Relaxed structures: F-43m BP(110) on P-1 CaGe2O5(100)

5 cells of BP(110) on 2 of CaGe2O5(100), with [1-12] along [010]; the film is strained by +1.6% and −0.5% in the plane and −0.1% along its normal. The learned potential PET-MAD placed the film on the substrate, for up to three pairs of terminations. DFT then relaxed up to 6 Å on each side of the interface, with the rest of the substrate held and the rest of the film rigid, and the same atoms of each slab alone.

The interface (70 B, 16 Ca, 32 Ge, 80 O and 70 P atoms), relaxed in r2SCAN+rVV10:
268
Lattice="5.5257 0 0 1.9966 13.2537 0 0 0 56" pbc="T T F"
O 2.438 0.923 6.684
O 6.199 7.55 6.684
Ca 1.863 2.8 7.753
O 2.4 5.212 7.849
Ge 1 6.35 7.846
Ca 5.625 9.427 7.753
O 6.162 11.839 7.849
Ge 4.761 12.977 7.846
O 5.276 5.152 8.179
O 3.511 11.779 8.179
O 3.744 3.255 8.886
O 1.979 9.882 8.886
Ge 3.724 5.146 9.176
Ge 1.96 11.773 9.176
O 2.982 0.825 9.273
O 1.218 7.451 9.273
O 5.556 0.379 9.494
O 3.791 7.006 9.494
Ge 4.48 1.817 9.646
Ge 2.716 8.444 9.646
O 0.679 2.688 9.844
O 4.44 9.315 9.844
O 2.352 4.961 10.619
O 6.113 11.588 10.619
Ge 0.857 4.089 10.914
O 4.921 5.053 10.863
Ge 4.618 10.716 10.914
O 3.157 11.68 10.863
Ca 1.682 0.788 11.084
Ca 5.443 7.415 11.084
O 3.935 2.134 11.352
O 2.17 8.761 11.352
O 1.179 3.321 12.505
O 4.94 9.948 12.505
Ca 3.396 4.497 12.696
Ca 7.157 11.124 12.696
Ge 4.316 1.302 12.835
Ge 2.551 7.929 12.835
O 0.227 0.306 12.885
O 3.989 6.933 12.885
O 2.909 0.292 13.096
O 1.145 6.919 13.096
O 4.452 2.617 13.989
O 5.182 5.02 14.032
O 2.688 9.244 13.989
O 3.418 11.647 14.032
Ge 1.472 0.184 14.373
Ge 0.59 3.497 14.373
Ge 5.233 6.811 14.373
Ge 4.351 10.124 14.373
O 1.523 1.974 14.713
O 5.285 8.601 14.713
O 2.253 4.377 14.756
O 6.014 11.004 14.756
O 0.035 0.075 15.649
O 3.797 6.702 15.649
O 2.717 0.061 15.861
Ge 2.39 5.692 15.91
O 6.478 6.688 15.861
Ge 6.151 12.319 15.91
Ca 3.31 2.497 16.05
Ca 1.545 9.124 16.05
O 5.527 3.673 16.24
O 3.763 10.3 16.24
O 2.764 4.886 17.438
O 6.525 11.513 17.438
Ca 4.982 6.062 17.629
Ca 3.217 12.689 17.629
O 1.813 1.871 17.818
Ge 5.901 2.867 17.768
O 5.574 8.498 17.818
Ge 4.137 9.494 17.768
O 4.495 1.857 18.029
O 2.73 8.484 18.029
O 6.038 4.182 18.922
O 4.273 10.809 18.922
O 1.242 6.585 18.965
O 5.003 13.212 18.965
Ge 3.058 1.748 19.306
Ge 2.176 5.062 19.306
Ge 1.293 8.375 19.306
Ge 5.937 11.689 19.306
O 3.109 3.539 19.646
O 6.87 10.166 19.646
O 3.839 5.942 19.689
O 2.074 12.569 19.689
O 1.621 1.64 20.582
O 5.382 8.267 20.582
Ge 0.214 0.63 20.843
O 4.303 1.626 20.794
Ge 3.975 7.257 20.843
O 2.538 8.253 20.794
Ca 4.895 4.062 20.983
Ca 3.131 10.689 20.983
O 1.579 5.183 21.158
O 5.36 11.84 21.191
O 4.453 6.529 22.381
O 2.593 13.081 22.352
Ca 2.787 1.095 22.6
O 3.414 3.476 22.72
Ge 1.937 4.425 22.719
Ca 6.587 7.765 22.669
Ge 5.631 11.049 22.764
O 1.559 10.075 22.888
O 4.149 10.154 22.97
O 6.007 3.504 23.055
O 2.129 5.859 23.739
O 5.784 12.447 23.843
Ge 5.497 0.039 24.054
O 4.459 1.514 24.121
Ge 3.857 6.713 24.105
O 2.816 8.155 24.13
Ge 4.491 3.362 24.395
Ge 2.812 9.99 24.474
O 1.504 0.953 24.583
O 4.565 5.195 24.71
O 2.72 11.85 24.747
O 5.376 7.574 24.816
O 2.81 3.402 25.217
O 4.258 10.089 25.591
Ca 1.069 5.423 25.74
O 6.974 9.821 25.703
Ge 1.639 2.239 25.798
O 5.708 3.229 25.826
Ca 4.581 12.377 25.962
Ge 5.525 8.915 26.052
O 2.229 1.193 27.087
O 1.819 6.88 27.209
P 4.763 0.936 28.268
P 2.994 3.622 28.338
P 4.778 8.73 28.332
P 3.046 11.52 28.294
B 2.897 1.624 28.35
P 1.139 6.29 28.494
B 4.887 6.874 28.594
B 1.312 4.366 28.738
B 3.173 9.664 28.676
B 6.894 12.336 28.691
P 1.967 0.934 29.954
B 5.663 1.583 29.956
P 5.667 3.556 29.986
B 3.851 4.256 30.022
P 3.888 6.206 30.046
P 2.07 8.867 30.008
B 5.74 9.542 29.95
P 5.751 11.512 29.962
B 3.936 12.214 29.994
B 2.08 6.912 30.077
P 4.728 0.924 31.564
B 2.889 1.585 31.576
P 2.921 3.563 31.597
B 1.091 4.238 31.614
P 1.116 6.22 31.631
B 4.807 6.887 31.636
P 4.815 8.865 31.575
B 2.982 9.556 31.62
P 3.015 11.531 31.587
B 6.705 12.195 31.59
P 1.966 0.923 33.187
B 5.649 1.582 33.187
P 5.677 3.563 33.201
B 3.842 4.235 33.204
P 3.872 6.216 33.216
B 2.04 6.892 33.217
P 2.056 8.873 33.208
B 5.746 9.546 33.187
P 5.77 11.525 33.191
B 3.934 12.197 33.197
P 4.728 0.919 34.799
B 2.89 1.589 34.8
P 2.917 3.57 34.799
B 1.079 4.239 34.8
P 1.106 6.221 34.799
B 4.794 6.89 34.8
P 4.821 8.871 34.799
B 2.983 9.541 34.8
P 3.01 11.522 34.799
B 6.698 12.191 34.8
P 1.965 0.919 36.399
B 5.653 1.589 36.399
P 5.68 3.57 36.399
B 3.842 4.239 36.399
P 3.869 6.221 36.399
B 2.031 6.89 36.399
P 2.058 8.871 36.399
B 5.746 9.541 36.399
P 5.772 11.522 36.399
B 3.935 12.191 36.399
P 4.728 0.919 37.998
B 2.89 1.589 37.998
P 2.917 3.57 37.998
B 1.079 4.239 37.998
P 1.106 6.221 37.998
B 4.794 6.89 37.998
P 4.821 8.871 37.998
B 2.983 9.541 37.998
P 3.01 11.522 37.998
B 6.698 12.191 37.998
P 1.965 0.919 39.598
B 5.653 1.589 39.598
P 5.68 3.57 39.598
B 3.842 4.239 39.598
P 3.869 6.221 39.598
B 2.031 6.89 39.598
P 2.058 8.871 39.598
B 5.746 9.541 39.598
P 5.772 11.522 39.598
B 3.935 12.191 39.598
P 4.728 0.919 41.197
B 2.89 1.589 41.197
P 2.917 3.57 41.197
B 1.079 4.239 41.197
P 1.106 6.221 41.197
B 4.794 6.89 41.197
P 4.821 8.871 41.197
B 2.983 9.541 41.197
P 3.01 11.522 41.197
B 6.698 12.191 41.197
P 1.965 0.919 42.797
B 5.653 1.589 42.797
P 5.68 3.57 42.797
B 3.842 4.239 42.797
P 3.869 6.221 42.797
B 2.031 6.89 42.797
P 2.058 8.871 42.797
B 5.746 9.541 42.797
P 5.772 11.522 42.797
B 3.935 12.191 42.797
P 4.728 0.919 44.396
B 2.89 1.589 44.397
P 2.917 3.57 44.396
B 1.079 4.239 44.397
P 1.106 6.221 44.396
B 4.794 6.89 44.397
P 4.821 8.871 44.396
B 2.983 9.541 44.397
P 3.01 11.522 44.396
B 6.698 12.191 44.397
P 1.967 0.921 45.997
B 5.655 1.591 45.986
P 5.682 3.571 45.997
B 3.844 4.242 45.986
P 3.871 6.222 45.997
B 2.033 6.892 45.986
P 2.06 8.873 45.997
B 5.748 9.543 45.986
P 5.775 11.524 45.997
B 3.937 12.194 45.986
P 4.701 0.897 47.593
B 2.886 1.587 47.614
P 2.89 3.548 47.593
B 1.075 4.238 47.614
P 1.079 6.199 47.593
B 4.79 6.889 47.614
P 4.794 8.849 47.593
B 2.979 9.54 47.614
P 2.983 11.5 47.593
B 6.693 12.19 47.614
B 0.327 1.708 48.853
B 4.041 4.359 48.853
B 2.23 7.01 48.853
B 5.945 9.661 48.853
B 4.134 12.311 48.853
P 2.005 0.923 49.319
P 5.72 3.574 49.319
P 3.909 6.224 49.319
P 2.098 8.875 49.319
P 5.813 11.526 49.319

The strained slab of F-43m BP(110) alone (70 B and 70 P atoms), relaxed in r2SCAN+rVV10:
140
Lattice="5.5257 0 0 1.9966 13.2537 0 0 0 34.56" pbc="T T F"
P 4.779 0.938 6.756
P 2.968 3.588 6.756
P 1.157 6.239 6.756
P 4.872 8.89 6.756
P 3.061 11.54 6.756
B 3.1 1.724 7.226
B 1.289 4.375 7.225
B 5.004 7.026 7.225
B 3.193 9.676 7.225
B 6.907 12.327 7.226
P 1.939 0.905 8.475
B 5.652 1.597 8.47
P 5.654 3.556 8.475
B 3.841 4.248 8.47
P 3.843 6.207 8.475
B 2.03 6.899 8.47
P 2.032 8.858 8.475
B 5.745 9.549 8.471
P 5.746 11.508 8.475
B 3.933 12.2 8.47
P 4.726 0.927 10.071
B 2.892 1.599 10.087
P 2.915 3.578 10.071
B 1.081 4.249 10.087
P 1.104 6.228 10.071
B 4.796 6.901 10.087
P 4.819 8.88 10.072
B 2.984 9.551 10.087
P 3.007 11.53 10.072
B 6.699 12.202 10.087
P 1.959 0.925 11.678
B 5.648 1.594 11.677
P 5.674 3.576 11.679
B 3.837 4.245 11.678
P 3.863 6.226 11.678
B 2.026 6.896 11.677
P 2.052 8.877 11.679
B 5.741 9.547 11.678
P 5.766 11.528 11.679
B 3.929 12.198 11.677
P 4.725 0.927 13.277
B 2.887 1.596 13.278
P 2.914 3.578 13.277
B 1.076 4.247 13.278
P 1.103 6.228 13.277
B 4.791 6.898 13.278
P 4.818 8.879 13.277
B 2.98 9.548 13.278
P 3.007 11.53 13.277
B 6.695 12.199 13.278
P 1.962 0.927 14.877
B 5.65 1.596 14.877
P 5.677 3.578 14.877
B 3.839 4.247 14.877
P 3.866 6.228 14.877
B 2.028 6.898 14.877
P 2.055 8.879 14.877
B 5.743 9.548 14.877
P 5.769 11.53 14.877
B 3.932 12.199 14.877
P 4.725 0.927 16.477
B 2.887 1.596 16.477
P 2.914 3.578 16.477
B 1.076 4.247 16.477
P 1.103 6.228 16.477
B 4.791 6.898 16.477
P 4.818 8.879 16.477
B 2.98 9.548 16.477
P 3.007 11.53 16.477
B 6.695 12.199 16.477
P 1.962 0.927 18.076
B 5.65 1.596 18.076
P 5.677 3.578 18.076
B 3.839 4.247 18.076
P 3.866 6.228 18.076
B 2.028 6.898 18.076
P 2.055 8.879 18.076
B 5.743 9.548 18.076
P 5.769 11.53 18.076
B 3.932 12.199 18.076
P 4.725 0.927 19.675
B 2.887 1.596 19.676
P 2.914 3.578 19.675
B 1.076 4.247 19.676
P 1.103 6.228 19.675
B 4.791 6.898 19.676
P 4.818 8.879 19.675
B 2.98 9.548 19.676
P 3.007 11.53 19.675
B 6.695 12.199 19.676
P 1.962 0.927 21.275
B 5.65 1.596 21.275
P 5.677 3.578 21.275
B 3.839 4.247 21.275
P 3.866 6.228 21.275
B 2.028 6.898 21.275
P 2.055 8.879 21.275
B 5.743 9.548 21.275
P 5.769 11.53 21.275
B 3.932 12.199 21.275
P 4.725 0.927 22.874
B 2.887 1.596 22.875
P 2.914 3.578 22.874
B 1.076 4.247 22.875
P 1.103 6.228 22.874
B 4.791 6.898 22.875
P 4.818 8.879 22.874
B 2.98 9.548 22.875
P 3.007 11.53 22.874
B 6.695 12.199 22.875
P 1.964 0.928 24.475
B 5.652 1.598 24.465
P 5.679 3.579 24.475
B 3.841 4.249 24.465
P 3.868 6.23 24.475
B 2.03 6.9 24.465
P 2.057 8.88 24.475
B 5.745 9.551 24.465
P 5.771 11.531 24.475
B 3.934 12.201 24.465
P 4.698 0.905 26.072
B 2.883 1.595 26.092
P 2.887 3.555 26.072
B 1.072 4.246 26.092
P 1.076 6.206 26.072
B 4.787 6.896 26.092
P 4.791 8.857 26.072
B 2.976 9.547 26.092
P 2.98 11.508 26.072
B 6.69 12.198 26.092
B 0.324 1.716 27.332
B 4.038 4.367 27.332
B 2.227 7.017 27.332
B 5.942 9.668 27.332
B 4.131 12.319 27.332
P 2.002 0.93 27.797
P 5.717 3.581 27.797
P 3.906 6.232 27.797
P 2.095 8.883 27.797
P 5.81 11.533 27.797

The interface (70 B, 16 Ca, 32 Ge, 80 O and 70 P atoms), relaxed in r2SCAN+rVV10:
268
Lattice="5.5257 0 0 1.9966 13.2537 0 0 0 56" pbc="T T F"
O 2.214 0.672 6.92
O 5.975 7.299 6.92
Ca 5.507 0.134 7.076
Ca 3.743 6.761 7.076
O 5.12 1.965 8.064
O 3.355 8.592 8.064
Ca 1.774 2.798 8.258
O 2.293 5.335 8.25
Ge 6.39 6.372 8.347
Ca 5.535 9.425 8.258
O 6.054 11.962 8.25
Ge 4.625 12.999 8.347
O 4.978 5.337 8.543
O 3.213 11.964 8.543
O 2.874 0.999 9.556
O 3.487 3.451 9.611
O 6.635 7.626 9.556
O 1.722 10.078 9.611
Ge 4.547 1.946 9.805
Ge 2.782 8.573 9.805
Ge 3.623 5.213 9.907
Ge 1.858 11.839 9.907
O 5.477 0.376 10.147
O 3.713 7.002 10.147
O 0.674 2.813 10.299
O 4.435 9.44 10.299
O 2.181 5.176 11.167
O 5.942 11.803 11.167
Ge 0.803 4.128 11.437
O 4.883 5.106 11.369
Ge 4.564 10.755 11.437
O 3.119 11.733 11.369
Ca 1.718 0.933 11.568
Ca 5.479 7.56 11.568
O 3.966 2.084 11.749
O 2.202 8.711 11.749
O 1.179 3.321 12.954
O 4.94 9.948 12.954
Ca 3.396 4.497 13.144
Ca 7.157 11.124 13.144
O 0.227 0.306 13.334
Ge 4.316 1.302 13.284
O 3.989 6.933 13.334
Ge 2.551 7.929 13.284
O 2.909 0.292 13.545
O 1.145 6.919 13.545
O 4.452 2.617 14.438
O 2.688 9.244 14.438
O 5.182 5.02 14.481
O 3.418 11.647 14.481
Ge 1.472 0.184 14.821
Ge 0.59 3.497 14.821
Ge 5.233 6.811 14.821
Ge 4.351 10.124 14.821
O 1.523 1.974 15.162
O 2.253 4.377 15.205
O 5.285 8.601 15.162
O 6.014 11.004 15.205
O 0.035 0.075 16.098
O 3.797 6.702 16.098
O 2.717 0.061 16.309
O 6.478 6.688 16.309
Ge 2.39 5.692 16.359
Ge 6.151 12.319 16.359
Ca 3.31 2.497 16.498
Ca 1.545 9.124 16.498
O 5.527 3.673 16.689
O 3.763 10.3 16.689
O 2.764 4.886 17.887
O 6.525 11.513 17.887
Ca 4.982 6.062 18.077
Ca 3.217 12.689 18.077
Ge 5.901 2.867 18.217
Ge 4.137 9.494 18.217
O 1.813 1.871 18.266
O 5.574 8.498 18.266
O 4.495 1.857 18.477
O 2.73 8.484 18.477
O 6.038 4.182 19.371
O 1.242 6.585 19.414
O 4.273 10.809 19.371
O 5.003 13.212 19.414
Ge 3.058 1.748 19.754
Ge 2.176 5.062 19.754
Ge 1.293 8.375 19.754
Ge 5.937 11.689 19.754
O 3.109 3.539 20.095
O 3.839 5.942 20.138
O 6.87 10.166 20.095
O 2.074 12.569 20.138
O 1.638 1.643 21.033
O 5.369 8.297 21.027
Ge 3.963 7.29 21.229
Ge 0.231 0.647 21.266
O 4.308 1.617 21.268
O 2.527 8.279 21.274
Ca 4.873 4.101 21.384
O 1.605 5.252 21.544
Ca 3.101 10.697 21.494
O 5.31 11.743 21.628
O 4.34 6.498 22.759
O 2.649 13.108 22.808
Ge 1.995 4.529 23.104
Ca 6.509 7.831 23.116
Ca 2.794 1.253 23.171
O 0.545 3.54 23.228
O 3.396 3.515 23.213
Ge 5.671 11.188 23.27
O 1.548 10.146 23.399
O 4.219 10.26 23.652
O 2.003 5.958 24.114
O 5.843 12.662 24.182
Ge 0.016 0.046 24.54
Ge 3.666 6.63 24.471
O 4.606 1.699 24.569
O 2.669 8.259 24.646
Ge 4.975 3.493 24.677
O 5.129 7.639 24.929
Ge 2.89 10.059 24.93
O 1.507 0.92 25.105
O 4.352 5.099 25.13
O 2.538 11.75 25.369
O 0.851 3.563 25.815
Ge 1.512 2.068 26.462
Ge 5.087 8.223 26.564
O 3.794 9.663 26.64
O 6.434 9.665 26.694
O 3.207 2.196 26.855
P 2.197 7.032 28.026
B 4.104 10.339 28.005
P 4.128 12.332 27.959
B 3.833 2.494 28.106
P 4.048 4.463 28.127
P 5.695 1.645 28.242
P 5.953 9.692 28.268
B 5.906 7.738 28.368
B 2.329 5.19 28.48
B 2.457 13.027 28.488
P 3.005 1.716 29.736
B 3.078 7.683 29.728
P 3.162 9.661 29.664
B 4.962 12.991 29.712
B 1.177 2.398 29.787
P 1.173 4.366 29.75
B 4.888 5.053 29.797
P 4.901 7.002 29.803
B 6.89 10.378 29.764
P 6.802 12.309 29.768
B 3.932 2.389 31.347
P 2.156 7.026 31.337
P 5.893 9.666 31.337
B 4.059 10.339 31.302
P 4.067 12.318 31.326
P 5.77 1.726 31.369
P 3.967 4.37 31.366
B 2.138 5.043 31.363
B 5.845 7.691 31.37
B 2.237 13.006 31.369
P 3.014 1.716 32.947
B 3.082 7.69 32.945
P 3.124 9.671 32.925
B 6.81 10.342 32.941
B 4.985 12.987 32.943
B 1.18 2.395 32.958
P 1.201 4.374 32.954
B 4.891 5.038 32.962
P 4.919 7.023 32.96
P 6.824 12.321 32.952
P 5.781 1.72 34.549
B 3.943 2.389 34.549
P 3.97 4.37 34.549
B 2.132 5.039 34.549
P 2.159 7.021 34.549
B 5.847 7.69 34.549
P 5.874 9.672 34.549
B 4.036 10.341 34.549
P 4.063 12.322 34.549
B 2.225 12.992 34.549
P 3.018 1.72 36.148
B 1.18 2.389 36.148
P 1.207 4.37 36.148
B 4.895 5.039 36.148
P 4.922 7.021 36.148
B 3.084 7.69 36.148
P 3.111 9.672 36.148
B 6.799 10.341 36.148
P 6.826 12.322 36.148
B 4.988 12.992 36.148
P 5.781 1.72 37.748
B 3.943 2.389 37.748
P 3.97 4.37 37.748
B 2.132 5.039 37.748
P 2.159 7.021 37.748
B 5.847 7.69 37.748
P 5.874 9.672 37.748
B 4.036 10.341 37.748
P 4.063 12.322 37.748
B 2.225 12.992 37.748
P 3.018 1.72 39.347
B 1.18 2.389 39.347
P 1.207 4.37 39.347
B 4.895 5.039 39.347
P 4.922 7.021 39.347
B 3.084 7.69 39.347
P 3.111 9.672 39.347
B 6.799 10.341 39.347
P 6.826 12.322 39.347
B 4.988 12.992 39.347
P 5.781 1.72 40.947
B 3.943 2.389 40.947
P 3.97 4.37 40.947
B 2.132 5.039 40.947
P 2.159 7.021 40.947
B 5.847 7.69 40.947
P 5.874 9.672 40.947
B 4.036 10.341 40.947
P 4.063 12.322 40.947
B 2.225 12.992 40.947
P 3.018 1.72 42.546
B 1.18 2.389 42.546
P 1.207 4.37 42.546
B 4.895 5.039 42.546
P 4.922 7.021 42.546
B 3.084 7.69 42.546
P 3.111 9.672 42.546
B 6.799 10.341 42.546
P 6.826 12.322 42.546
B 4.988 12.992 42.546
P 5.781 1.72 44.146
B 3.943 2.389 44.146
P 3.97 4.37 44.146
B 2.132 5.039 44.146
P 2.159 7.021 44.146
B 5.847 7.69 44.146
P 5.874 9.672 44.146
B 4.036 10.341 44.146
P 4.063 12.322 44.146
B 2.225 12.992 44.146
P 3.02 1.721 45.746
B 1.182 2.391 45.736
P 1.209 4.372 45.746
B 4.897 5.042 45.736
P 4.924 7.022 45.746
B 3.086 7.693 45.736
P 3.113 9.673 45.746
B 6.801 10.343 45.736
P 6.828 12.324 45.746
B 4.99 12.994 45.736
P 5.754 1.697 47.343
P 3.943 4.348 47.343
P 2.132 6.999 47.343
P 5.847 9.649 47.343
P 4.036 12.3 47.343
B 3.939 2.387 47.363
B 2.128 5.038 47.363
B 5.843 7.689 47.363
B 4.032 10.34 47.363
B 2.221 12.99 47.363
B 1.38 2.509 48.603
B 5.094 5.159 48.603
B 3.284 7.81 48.603
B 6.998 10.461 48.603
B 5.187 13.111 48.603
P 3.058 1.723 49.069
P 1.247 4.374 49.069
P 4.962 7.025 49.069
P 3.151 9.675 49.069
P 6.866 12.326 49.069

The interface (70 B, 16 Ca, 32 Ge, 80 O and 70 P atoms), relaxed in r2SCAN+rVV10:
268
Lattice="5.5257 0 0 1.9966 13.2537 0 0 0 57.6" pbc="T T F"
O 1.32 3.694 7.291
O 5.081 10.321 7.291
O 4.078 3.582 7.622
O 2.313 10.208 7.622
Ge 5.534 4.229 8.242
Ge 3.769 10.856 8.242
O 2.354 1.648 8.45
Ge 2.589 3.424 8.52
O 6.115 8.275 8.45
Ge 6.35 10.051 8.52
O 5.281 5.9 8.635
O 3.517 12.527 8.635
O 2.255 5.273 9.133
O 6.016 11.9 9.133
Ge 3.033 0.192 9.158
Ge 1.269 6.819 9.158
O 4.694 0.945 9.591
O 2.929 7.571 9.591
O 5.875 3.546 9.963
O 4.11 10.173 9.963
O 3.219 3.349 10.381
O 6.98 9.976 10.381
Ge 4.68 2.384 10.531
Ge 2.916 9.011 10.531
Ca 3.963 5.775 10.572
Ca 2.198 12.402 10.572
O 2.357 0.457 10.898
O 6.118 7.083 10.898
O 5.194 1.865 12.121
O 3.429 8.492 12.121
Ca 1.792 2.978 12.214
Ca 5.553 9.605 12.214
O 2.409 5.357 12.431
Ge 0.968 6.347 12.442
O 6.17 11.984 12.431
Ge 4.729 12.974 12.442
O 5.085 5.354 12.665
O 3.32 11.981 12.665
O 2.867 1.052 13.558
O 3.597 3.455 13.601
O 6.628 7.679 13.558
O 1.832 10.082 13.601
Ge 4.53 1.932 13.942
Ge 3.648 5.246 13.942
Ge 2.765 8.559 13.942
Ge 1.883 11.872 13.942
O 5.463 0.409 14.282
O 0.668 2.812 14.325
O 3.699 7.036 14.282
O 4.429 9.439 14.325
O 2.211 5.137 15.218
O 5.972 11.764 15.218
O 4.893 5.123 15.43
O 3.128 11.75 15.43
Ge 0.804 4.127 15.479
Ge 4.566 10.754 15.479
Ca 1.724 0.932 15.619
Ca 5.485 7.559 15.619
O 3.942 2.108 15.809
O 2.177 8.735 15.809
O 1.179 3.321 17.007
O 4.94 9.948 17.007
Ca 3.396 4.497 17.198
Ca 7.157 11.124 17.198
Ge 4.316 1.302 17.337
Ge 2.551 7.929 17.337
O 0.227 0.306 17.387
O 3.989 6.933 17.387
O 2.909 0.292 17.598
O 1.145 6.919 17.598
O 4.452 2.617 18.491
O 5.182 5.02 18.534
O 2.688 9.244 18.491
O 3.418 11.647 18.534
Ge 1.472 0.184 18.875
Ge 0.59 3.497 18.875
Ge 5.233 6.811 18.875
Ge 4.351 10.124 18.875
O 1.523 1.974 19.215
O 5.285 8.601 19.215
O 2.253 4.377 19.258
O 6.014 11.004 19.258
O 0.035 0.075 20.151
O 3.797 6.702 20.151
O 2.717 0.061 20.362
Ge 2.39 5.692 20.412
O 6.478 6.688 20.362
Ge 6.151 12.319 20.412
Ca 3.31 2.497 20.552
Ca 1.545 9.124 20.552
O 5.527 3.673 20.742
O 3.763 10.3 20.742
O 2.738 4.9 21.941
O 6.494 11.537 21.954
Ca 4.989 6.059 22.12
Ca 3.227 12.681 22.131
O 1.822 1.88 22.315
Ge 5.905 2.865 22.255
O 5.576 8.521 22.344
Ge 4.136 9.505 22.272
O 4.519 1.827 22.526
O 2.746 8.479 22.55
O 6.031 4.184 23.386
O 4.264 10.816 23.418
O 1.238 6.622 23.496
O 4.988 13.25 23.562
Ge 3.077 1.795 23.773
Ge 1.305 8.403 23.809
Ge 2.154 5.059 23.874
Ge 5.919 11.678 23.907
O 3.205 3.556 24.083
O 3.832 5.991 24.125
O 6.956 10.163 24.138
O 2.071 12.617 24.146
O 1.705 1.698 25.109
O 5.472 8.228 25.178
Ge 0.322 0.637 25.332
O 4.422 1.68 25.411
Ca 4.937 4.162 25.419
Ge 4.045 7.217 25.358
O 2.62 8.253 25.467
Ca 3.17 10.824 25.485
O 1.559 5.082 25.601
O 5.35 11.69 25.646
Ca 2.973 0.329 26.583
Ca 1.174 6.871 26.691
O 4.426 6.242 26.779
O 2.775 12.985 26.761
P 2.361 2.594 29.234
P 4.283 7.933 29.229
P 2.449 10.556 29.222
P 6.084 5.272 29.261
P 6.14 13.203 29.307
B 2.462 0.74 29.748
B 0.692 3.4 29.693
B 4.383 6.058 29.654
B 2.598 8.7 29.711
B 6.293 11.326 29.702
B 3.236 3.28 30.948
P 3.243 5.243 30.947
B 5.038 0.637 30.973
P 5.054 2.595 30.96
B 1.425 5.923 30.973
P 1.426 7.884 30.964
B 5.127 8.574 30.97
P 5.133 10.528 30.965
B 3.316 11.219 30.95
P 3.307 13.178 30.978
B 2.273 0.625 32.581
P 2.306 2.606 32.555
B 5.997 3.277 32.578
P 6.02 5.253 32.566
B 4.185 5.924 32.572
P 4.206 7.902 32.565
B 2.371 8.573 32.581
P 2.392 10.551 32.557
B 6.084 11.227 32.575
P 6.103 13.209 32.565
B 5.031 0.62 34.171
P 5.06 2.6 34.169
B 3.224 3.27 34.167
P 3.249 5.25 34.167
B 1.412 5.921 34.172
P 1.437 7.901 34.172
B 5.126 8.57 34.171
P 5.151 10.552 34.169
B 3.313 11.222 34.166
P 3.338 13.203 34.172
B 2.271 0.62 35.77
P 2.297 2.601 35.769
B 5.985 3.27 35.77
P 6.012 5.252 35.769
B 4.174 5.921 35.77
P 4.201 7.903 35.769
B 2.363 8.572 35.77
P 2.39 10.553 35.769
B 6.078 11.223 35.77
P 6.105 13.204 35.769
B 5.033 0.62 37.369
P 5.06 2.601 37.369
B 3.222 3.27 37.369
P 3.249 5.252 37.369
B 1.411 5.921 37.369
P 1.438 7.903 37.369
B 5.126 8.572 37.369
P 5.153 10.553 37.369
B 3.315 11.223 37.369
P 3.342 13.204 37.369
B 2.271 0.62 38.968
P 2.297 2.601 38.968
B 5.985 3.27 38.968
P 6.012 5.252 38.968
B 4.174 5.921 38.968
P 4.201 7.903 38.968
B 2.363 8.572 38.968
P 2.39 10.553 38.968
B 6.078 11.223 38.968
P 6.105 13.204 38.968
B 5.033 0.62 40.568
P 5.06 2.601 40.568
B 3.222 3.27 40.568
P 3.249 5.252 40.568
B 1.411 5.921 40.568
P 1.438 7.903 40.568
B 5.126 8.572 40.568
P 5.153 10.553 40.568
B 3.315 11.223 40.568
P 3.342 13.204 40.568
B 2.271 0.62 42.167
P 2.297 2.601 42.167
B 5.985 3.27 42.167
P 6.012 5.252 42.167
B 4.174 5.921 42.167
P 4.201 7.903 42.167
B 2.363 8.572 42.167
P 2.39 10.553 42.167
B 6.078 11.223 42.167
P 6.105 13.204 42.167
B 5.033 0.62 43.767
P 5.06 2.601 43.767
B 3.222 3.27 43.767
P 3.249 5.252 43.767
B 1.411 5.921 43.767
P 1.438 7.903 43.767
B 5.126 8.572 43.767
P 5.153 10.553 43.767
B 3.315 11.223 43.767
P 3.342 13.204 43.767
B 2.271 0.62 45.367
P 2.297 2.601 45.366
B 5.985 3.27 45.367
P 6.012 5.252 45.366
B 4.174 5.921 45.367
P 4.201 7.903 45.366
B 2.363 8.572 45.367
P 2.39 10.553 45.366
B 6.078 11.223 45.367
P 6.105 13.204 45.366
B 5.035 0.622 46.956
P 5.062 2.602 46.967
B 3.224 3.273 46.956
P 3.251 5.253 46.967
B 1.413 5.923 46.956
P 1.44 7.904 46.967
B 5.128 8.574 46.956
P 5.155 10.555 46.967
B 3.317 11.225 46.956
P 3.344 13.205 46.967
B 2.266 0.618 48.584
P 2.27 2.579 48.563
B 5.981 3.269 48.584
P 5.985 5.23 48.563
B 4.17 5.92 48.584
P 4.174 7.88 48.563
B 2.359 8.57 48.584
P 2.363 10.531 48.563
B 6.074 11.221 48.584
P 6.078 13.182 48.563
B 5.233 0.739 49.824
B 3.422 3.39 49.824
B 1.611 6.041 49.824
B 5.325 8.692 49.824
B 3.515 11.342 49.824
P 5.1 2.605 50.289
P 3.289 5.255 50.289
P 1.478 7.906 50.289
P 5.193 10.557 50.289
P 3.382 13.208 50.289
